Relaxed structures: Cc Cu2SiS3(010) on Fm-3m NaBr(110)

2 cells of Cu2SiS3(010) on 3 of NaBr(110), with [101] along [1-1-2]; the film is strained by +0.3% and −1.8% in the plane and +0.5% along its normal. The learned potential PET-MAD placed the film on the substrate, for up to three pairs of terminations. DFT then relaxed up to 6 Å on each side of the interface, with the rest of the substrate held and the rest of the film rigid, and the same atoms of each slab alone.

The interface (27 Br, 32 Cu, 27 Na, 48 S and 16 Si atoms), relaxed in r2SCAN+rVV10:
150
Lattice="4.165 5.8901 0 -8.3299 5.8901 0 0 0 53.76" pbc="T T F"
Br -4.158 2.943 6.751
Br 0.007 2.943 6.751
Br -4.158 8.834 6.751
Na -4.169 5.89 6.979
Na -0.004 5.89 6.979
Na 4.161 5.89 6.979
Na -2.075 2.946 8.783
Na -6.24 8.836 8.783
Na -2.075 8.836 8.783
Br -6.249 5.889 8.911
Br -2.084 5.889 8.911
Br 2.081 5.889 8.911
Br -4.164 2.944 10.944
Br 0.001 2.944 10.944
Br -4.164 8.834 10.944
Na -4.168 5.889 10.995
Na -0.003 5.889 10.995
Na 4.162 5.889 10.995
Na -2.083 2.945 13.047
Na 2.082 2.945 13.047
Br -6.247 5.89 13.047
Br -2.083 5.89 13.047
Br 2.083 5.89 13.047
Na -2.083 8.835 13.047
Na 0 0 15.13
Br -4.165 2.945 15.13
Br 0 2.945 15.13
Na -4.165 5.89 15.13
Na 0 5.89 15.13
Br -4.165 8.835 15.13
Na -2.083 2.945 17.212
Na 2.082 2.945 17.212
Br -6.247 5.89 17.212
Br -2.083 5.89 17.212
Br 2.083 5.89 17.212
Na -2.083 8.835 17.212
Br -4.162 2.942 19.206
Br -4.168 8.84 19.221
Na -0.01 5.892 19.327
Na 4.142 5.883 19.311
Br -0.005 2.934 19.372
Na -4.143 5.888 19.36
Na -2.165 2.952 21.32
Na -2.081 8.83 21.282
Br -6.306 5.948 21.368
Na -6.151 8.817 21.352
Br -1.985 5.859 21.46
Br 1.996 5.857 21.516
Br -4.207 3.208 23.161
Br -4.083 8.687 23.23
Na -4.136 11.427 23.37
Na -4.218 5.954 23.629
Na -0.082 6.335 23.72
Br -0.576 2.315 24.395
S -1.965 5.211 25.873
S -3.82 11.165 26.091
S -5.911 7.968 26.175
S 0.243 7.796 26.252
Si 0.424 1.479 26.371
Cu -3.59 4.02 26.839
Cu 2.73 4.176 26.827
Si -1.501 6.939 26.984
Cu -0.947 4.636 27.873
S -0.677 2.314 27.985
S -2.873 8.066 28.049
Cu -2.99 10.351 28.032
Cu -5.034 7.323 28.164
Cu 1.388 7.415 28.207
S -4.945 5.048 28.281
S 1.323 5.122 28.277
Cu 0.171 1.474 29.909
Cu -1.869 7.333 29.946
Si -3.873 4.507 29.992
Si 2.375 4.501 29.988
S -1.85 5.062 29.987
S -3.948 10.988 29.997
S -5.999 8.163 30.081
S 0.264 8.168 30.082
S -4.957 5.227 31.772
S 1.291 5.227 31.772
S -0.812 2.132 31.865
Cu -0.846 4.393 31.907
Si -4.903 7.452 31.873
Si 1.344 7.452 31.873
S -2.894 8.022 31.865
Cu -2.928 10.283 31.907
S -5.966 8.023 33.583
S 0.282 8.023 33.583
Cu -3.962 4.386 33.652
Cu 2.285 4.386 33.652
Cu 0.203 1.44 33.769
S -1.801 5.077 33.838
Cu -1.88 7.33 33.769
S -3.883 10.967 33.838
Si -0.738 4.507 35.548
Cu -5.011 7.338 35.513
Cu 1.237 7.338 35.513
Si -2.821 10.397 35.548
S -0.792 2.282 35.649
S -4.977 5.077 35.556
S 1.271 5.077 35.556
S -2.874 8.172 35.649
S -1.833 5.227 37.331
S -3.916 11.117 37.331
Si 0.303 1.562 37.432
Si -1.779 7.452 37.432
S -6.018 8.022 37.424
S 0.23 8.022 37.424
Cu -3.969 4.393 37.466
Cu 2.278 4.393 37.466
S -0.76 2.133 39.142
S -2.842 8.023 39.142
Cu -0.839 4.386 39.211
Cu -2.921 10.276 39.211
Cu -5.004 7.33 39.328
Cu 1.244 7.33 39.328
S -4.925 5.077 39.397
S 1.323 5.077 39.397
Cu 0.195 1.448 41.072
Si -3.862 4.507 41.108
Si 2.386 4.507 41.108
S -1.853 5.077 41.115
Cu -1.887 7.338 41.072
S -3.936 10.967 41.115
S -5.998 8.172 41.208
S 0.25 8.172 41.208
S -4.95 5.232 42.901
S 1.298 5.232 42.901
S -0.818 2.138 42.974
Si -4.915 7.457 43.005
Si 1.333 7.457 43.005
S -2.901 8.028 42.974
Cu -0.855 4.412 43.058
Cu -2.937 10.302 43.058
S -5.986 8.048 44.692
S 0.262 8.048 44.692
Cu -4.016 4.447 44.893
Cu 2.231 4.447 44.893
Cu 0.103 1.641 45.022
S -1.793 5.151 44.978
Cu -1.979 7.531 45.022
S -3.876 11.041 44.978
Si -0.417 4.095 46.142
Cu -4.583 7.07 46.104
Cu 1.665 7.07 46.104
Si -2.5 9.986 46.142
S -4.978 5.025 46.883
S 1.269 5.025 46.883
S -0.788 2.263 47.017
S -2.87 8.153 47.017

The strained slab of Cc Cu2SiS3(010) alone (32 Cu, 48 S and 16 Si atoms), relaxed in r2SCAN+rVV10:
96
Lattice="4.165 5.8901 0 -8.3299 5.8901 0 0 0 34.56" pbc="T T F"
S -1.835 5.177 6.75
S -3.907 11.077 6.755
S 0.243 7.939 6.887
S -5.999 7.953 6.882
Si 0.636 1.136 7.64
Cu -3.558 4.098 7.639
Cu 2.698 4.11 7.639
Si -1.453 7.013 7.642
Cu -0.914 4.589 8.733
Cu -2.998 10.465 8.738
S -0.748 2.219 8.784
S -2.837 8.1 8.783
Cu -5.029 7.366 8.868
Cu 1.23 7.374 8.873
S -4.934 5.084 9.082
S 1.316 5.09 9.082
Cu 0.188 1.456 10.707
Cu -1.894 7.346 10.707
Si -3.865 4.509 10.783
Si 2.383 4.509 10.784
S -1.85 5.076 10.793
S -3.932 10.966 10.793
S -5.986 8.17 10.867
S 0.261 8.17 10.867
S -4.952 5.224 12.563
S 1.295 5.224 12.563
S -0.807 2.129 12.656
Cu -0.841 4.391 12.698
Si -4.898 7.449 12.663
Si 1.349 7.449 12.663
S -2.889 8.019 12.656
Cu -2.923 10.281 12.698
Cu -3.958 4.384 14.442
Cu 2.29 4.384 14.442
S -5.961 8.02 14.374
S 0.286 8.02 14.374
Cu 0.207 1.438 14.56
S -1.796 5.075 14.628
Cu -1.875 7.328 14.56
S -3.879 10.965 14.628
Si -0.733 4.504 16.339
S -4.972 5.074 16.347
S 1.275 5.074 16.347
Cu -5.006 7.336 16.304
Cu 1.241 7.336 16.304
Si -2.816 10.394 16.339
S -0.787 2.279 16.44
S -2.87 8.169 16.44
S -1.828 5.224 18.122
S -3.911 11.115 18.122
Si 0.308 1.559 18.223
Si -1.775 7.449 18.223
S -6.013 8.019 18.215
S 0.234 8.019 18.215
Cu -3.965 4.391 18.257
Cu 2.283 4.391 18.257
S -0.755 2.13 19.933
S -2.837 8.02 19.933
Cu -0.834 4.384 20.002
Cu -2.917 10.274 20.002
Cu -4.999 7.328 20.119
Cu 1.248 7.328 20.119
S -4.92 5.075 20.188
S 1.328 5.075 20.188
Cu 0.2 1.446 21.863
Si -3.857 4.504 21.898
Si 2.39 4.504 21.898
S -1.848 5.074 21.906
Cu -1.882 7.336 21.863
S -3.931 10.965 21.906
S -5.993 8.169 21.999
S 0.254 8.169 21.999
S -4.945 5.229 23.692
S 1.302 5.229 23.692
S -0.813 2.135 23.765
Cu -0.85 4.41 23.849
Si -4.91 7.454 23.795
Si 1.338 7.454 23.795
S -2.896 8.025 23.765
Cu -2.932 10.3 23.849
S -5.981 8.046 25.483
S 0.267 8.046 25.483
Cu -4.012 4.444 25.684
Cu 2.236 4.444 25.684
Cu 0.108 1.639 25.813
S -1.788 5.149 25.769
Cu -1.974 7.529 25.813
S -3.871 11.039 25.769
Si -0.413 4.093 26.933
Cu -4.578 7.067 26.895
Cu 1.67 7.067 26.895
Si -2.495 9.983 26.933
S -4.974 5.023 27.674
S 1.274 5.023 27.674
S -0.783 2.26 27.808
S -2.866 8.15 27.808
